Relaxed structures from a DFT study of the gas-phase insertion MoO2F2 + SiH2 → MoO2(SiH2F)F

They can include metastable forms and fragments. Learned potentials proposed many of the starting structures.

A free molecule (2 F, 2 H, 1 Mo, 2 O and 1 Si atoms, singlet), relaxed in ωB97X-D3(BJ):
8
pbc="F F F"
Mo 0.73 0.971 -0.51
F -0.294 2.373 -1.147
F -1.582 -0.323 1.657
Si -0.696 -0.921 0.456
H 0.17 -2 0.981
H -1.619 -1.438 -0.585
O 1.557 0.058 -1.635
O 1.734 1.279 0.783
